Relaxed point defects in GaSe (C2/m)

Each is one defect in a periodic cell, named by the atoms that it adds and removes. Nearby atoms may have rearranged, and its site needn't be the most stable one. Unless it was free, the lattice is the bulk crystal's, which may come from another functional.

Se in place of one Ga atom (Ga23Se25, charge -4, atomic moments summing to 0.6 μB), loosely relaxed in r2SCAN+rVV10:
48
Lattice="-8.3008 5.6351 0.0001 -2.4977 3.7568 9.4941 8.3008 9.3919 -0.0001" pbc="T T T"
Se 2.442 5.562 0.305
Se 2.542 9.396 0.526
Se 2.479 13.159 0.62
Se -5.871 7.471 0.725
Ga 0.928 7.538 0.679
Ga 0.811 3.708 0.932
Ga -7.459 5.612 0.931
Ga 0.936 11.229 0.856
Ga -4.56 11.388 2.332
Se -3.041 13.226 2.636
Se -0.295 7.571 2.713
Ga 3.348 13.129 2.941
Ga -5.022 7.566 3.018
Ga 3.427 9.197 2.984
Se -3.361 9.36 3.047
Se -0.231 3.668 3.079
Se -3.439 5.652 3.129
Se -0.023 11.206 3.124
Se 4.891 11.234 3.069
Se -0.052 14.987 3.244
Ga 1.156 9.064 3.876
Se 2.284 5.952 4.117
Ga -7.176 7.636 4.106
Ga 1.226 13.068 4.065
Ga -4.402 10.005 5.206
Ga -4.04 13.401 5.312
Ga 4.628 11.192 5.506
Ga -3.713 5.695 5.56
Se -2.637 11.403 6.183
Se 0.777 9.316 6.314
Se -2.438 3.753 6.412
Se -2.535 7.605 6.352
Ga 2.444 11.088 6.527
Se 0.904 13.039 6.483
Se -2.308 15.066 6.465
Se -7.453 7.443 6.564
Ga -5.858 5.582 6.66
Ga 2.33 7.368 6.801
Ga -6.026 9.445 6.884
Se -7.613 11.227 6.978
Ga -3.329 11.312 8.524
Ga -3.317 7.495 8.624
Ga 4.89 13.116 8.699
Ga -3.322 15.009 8.688
Se 3.322 11.209 8.847
Se -4.97 5.623 8.979
Se -4.863 9.396 9.06
Se -4.876 13.169 9.104
